Relaxed structures from a DFT study of these cases:
- an O vacancy with added F near the interface of amorphous SiO2 on amorphous InGaZnO4 (model 2)
- an O vacancy near the interface of amorphous SiO2 on amorphous InGaZnO4 (model 2)

They can include metastable forms and reference structures, such as a clean host or a free molecule. Learned potentials proposed many of the starting structures, and made any amorphous part.

A periodic cell (FGa20In20O149Si35Zn20, charge +1), relaxed in HSE06:
245
Lattice="11 0 0 0 11 0 0 0 26.7144" pbc="T T T"
In 8.355 5.703 0.007
O 3.538 9.044 0.14
In 10.983 9.066 0.087
Zn 9.004 1.184 0.189
O 6.931 1.428 0.191
O 7.219 3.919 0.543
Zn 10.81 3.515 0.6
O 6.719 6.851 0.739
Zn 5.83 0.053 0.838
O 6.811 9.429 0.884
O 9.726 10.601 1.01
Ga 2.537 10.51 1.089
Zn 2.662 7.548 1.229
O 9.771 7.932 1.391
O 9.518 2.444 1.725
O 3.96 6.224 1.697
O 4.219 0.042 1.771
Zn 2.479 2.531 1.781
O 1.458 9.173 1.819
O 1.083 4.024 2.046
O 9.066 5.406 2.048
O 1.636 0.861 2.133
In 8.477 9.294 2.278
Zn 10.57 0.801 2.378
Zn 10.714 6.607 2.352
In 7.993 3.549 2.542
In 5.722 6.642 2.574
O 1.503 6.814 2.949
O 3.623 3.306 3.072
In 2.876 5.231 3.197
F 6.698 2.051 3.381
Ga 4.512 10.261 3.441
O 7.426 7.676 3.451
O 6.781 5.071 3.635
Ga 1.617 8.578 3.643
O 8.839 10.868 3.575
O 3.517 8.746 3.711
In 0.12 3.645 3.83
Ga 8.479 6.062 3.798
O 6.3 10.234 3.767
Zn 1.837 0.788 4.217
O 0.119 1.657 4.192
Zn 4.665 2.328 4.384
O 9.178 4.06 4.351
O 4.458 6.294 4.402
O 10.051 6.753 4.421
O 3.725 0.543 4.497
Ga 7.316 0.572 4.6
O 0.853 9.998 4.61
Zn 10.081 0.142 5.093
O 1.52 4.696 5.099
Zn 6.843 8.67 5.128
Ga 5.727 5.19 5.34
Ga 3.7 7.731 5.453
O 1.774 7.811 5.544
O 8.586 1.36 5.727
O 4.506 3.795 5.704
O 5.923 1.258 5.872
O 5.004 9.038 5.988
In 0.222 6.394 6.123
O 6.627 6.743 6.142
O 8.226 9.615 6.132
Ga 2.707 3.722 6.217
O 2.349 1.897 6.28
In 9.03 3.309 6.38
O 7.056 4.24 6.38
In 4.282 0.062 6.508
Ga 1.049 9.518 6.466
O 10.947 0.042 6.9
O 3.937 6.707 7.029
O 9.539 5.337 7.077
Zn 6.171 2.702 7.257
Ga 7.726 5.799 7.328
O 2.639 9.938 7.281
Ga 0.896 1.527 7.407
O 10.859 3.043 7.389
O 10.828 8.365 7.423
Zn 8.313 0.479 7.471
Zn 5.535 7.751 7.514
Ga 8.996 8.822 7.578
O 2.72 4.188 7.978
O 8.044 2.313 8.15
O 1.021 6.152 8.164
O 8.174 7.388 8.35
Ga 2.939 6.037 8.399
O 4.48 0.599 8.542
Zn 10.995 4.533 8.642
O 8.438 10.105 8.825
Zn 3.327 2.566 8.891
O 5.385 3.086 8.974
O 1.67 1.478 9.075
O 7.199 5.224 9.063
O 5.412 8.745 9.075
Ga 0.628 7.844 9.229
In 3.539 9.718 9.166
O 2.548 7.748 9.537
Ga 8.61 2.72 9.848
O 4.196 5.809 9.801
Ga 8.696 6.18 9.828
Ga 5.648 4.661 9.915
O 9.965 1.504 10.14
O 9.507 4.396 10.141
O 0.497 9.583 10.054
Zn 9.817 10.55 10.141
O 10.285 7.11 10.226
In 5.302 1.361 10.378
In 6.969 8.923 10.384
Ga 0.693 1.98 10.527
O 3.73 2.651 10.853
O 1.055 3.783 10.878
O 3.469 10.571 11.041
O 7.351 2.15 11.103
Ga 3.716 7.072 11.158
O 7.86 7.106 11.196
O 6.07 10.656 11.295
O 8.668 9.714 11.572
Ga 2.75 3.889 11.691
O 5.931 4.75 11.737
In 1.568 10.1 11.748
Zn 10.594 4.656 11.936
O 5.319 7.887 11.881
O 0.907 1.087 12.105
O 3.018 5.661 12.249
In 9.639 7.932 12.269
O 2.72 8.253 12.274
In 7.563 0.384 12.496
Zn 6.917 3.389 12.678
O 10.789 6.309 12.817
In 6.686 6.398 12.8
In 4.375 9.657 12.752
Zn 1.468 7.049 13.189
O 0.314 9.044 13.292
O 6.18 1.848 13.51
O 2.603 3.406 13.455
O 10.341 3.45 13.62
O 8.078 4.712 13.56
O 8.163 7.552 13.847
O 2.441 10.47 13.789
O 8.962 0.671 13.861
In 0.953 2.098 13.894
O 5.62 10.486 14.148
In 3.459 5.067 14.291
O 5.271 6.208 14.415
Si 1.137 9.841 14.481
Si 9.176 4.072 14.597
Si 5.614 0.985 14.768
O 0.162 0.05 14.985
O 2.176 6.503 15.079
O 4.159 1.509 15.249
Si 9.523 10.946 15.154
O 8.992 9.449 15.349
O 8.321 2.989 15.446
Si 8.168 8.076 15.377
O 4.032 8.223 15.625
O 1.645 2.435 15.733
Si 5.299 7.219 15.718
O 9.856 4.992 15.764
O 6.6 8.132 15.803
O 1.444 8.907 15.75
O 6.605 1.119 16.052
Si 2.527 7.761 16.06
Si 3.165 2.388 16.15
O 3.874 3.962 16.164
O 9.187 0.743 16.506
Si 7.992 1.821 16.505
O 8.843 7.192 16.523
O 5.09 6.197 16.953
Si 9.399 5.802 17.096
Si 4.658 4.72 17.432
O 2.547 7.503 17.634
O 3.171 1.928 17.682
O 5.93 3.867 17.839
O 8.254 5.02 17.923
O 7.969 2.381 18.014
O 10.556 6.152 18.168
O 0.758 0.763 18.429
Si 7.4 3.795 18.518
O 3.654 4.808 18.663
Si 2.03 1.747 18.803
Si 2.579 7.898 19.203
O 1.413 3.163 19.273
O 9.88 9.76 19.273
O 2.993 9.433 19.464
Si 10.867 0.033 19.582
Si 10.859 6.529 19.721
O 1.136 7.505 19.781
O 2.905 1.054 19.979
O 3.655 7.024 20.009
O 7.345 3.827 20.124
Si 3.801 5.435 20.156
O 9.935 1.113 20.371
O 9.7 7.412 20.446
O 0.129 5.128 20.506
Si 2.568 10.579 20.534
Si 9.304 8.973 20.612
O 0.972 10.49 20.646
Si 1.265 3.978 20.661
O 5.254 5.222 20.749
O 2.655 4.729 21.035
O 7.714 9.036 20.974
Si 6.497 4.43 21.363
Si 9.412 0.568 21.812
O 0.993 2.86 21.796
O 7.795 0.517 21.934
O 9.831 9.956 21.851
O 3.208 10.447 21.983
O 7.375 5.467 22.201
Si 7.262 9.99 22.234
O 5.896 3.245 22.276
O 5.671 9.874 22.32
O 10.058 1.498 22.958
Si 4.417 10.598 23.014
Si 0.474 2.257 23.187
O 4.864 1.101 23.377
O 9.618 4.947 23.401
O 8.85 7.365 23.378
Si 8.267 5.85 23.483
Si 5.306 2.621 23.618
O 7.84 9.678 23.728
O 1.399 1.216 24.035
O 3.96 3.366 24.186
O 0.486 3.473 24.239
O 0.922 6.009 24.284
Si 8.88 8.624 24.391
O 3.934 9.908 24.383
Si 10.778 4.882 24.493
O 6.441 2.782 24.779
O 3.203 7.351 24.798
O 7.521 5.586 24.862
O 10.292 9.163 24.878
Si 2.041 6.383 25.387
Si 4.009 8.642 25.367
O 5.585 8.274 25.465
Si 1.22 1.273 25.656
Si 3.451 3.533 25.705
O 8.177 8.093 25.794
O 2.741 4.966 25.902
O 10.225 4.897 26.044
O 10.804 1.835 26.2
O 2.389 2.366 26.256
O 1.531 10.809 26.263
Si 6.329 2.879 26.39
Si 6.753 8.188 26.54
O 1.297 7.155 26.595
O 4.737 3.194 26.682
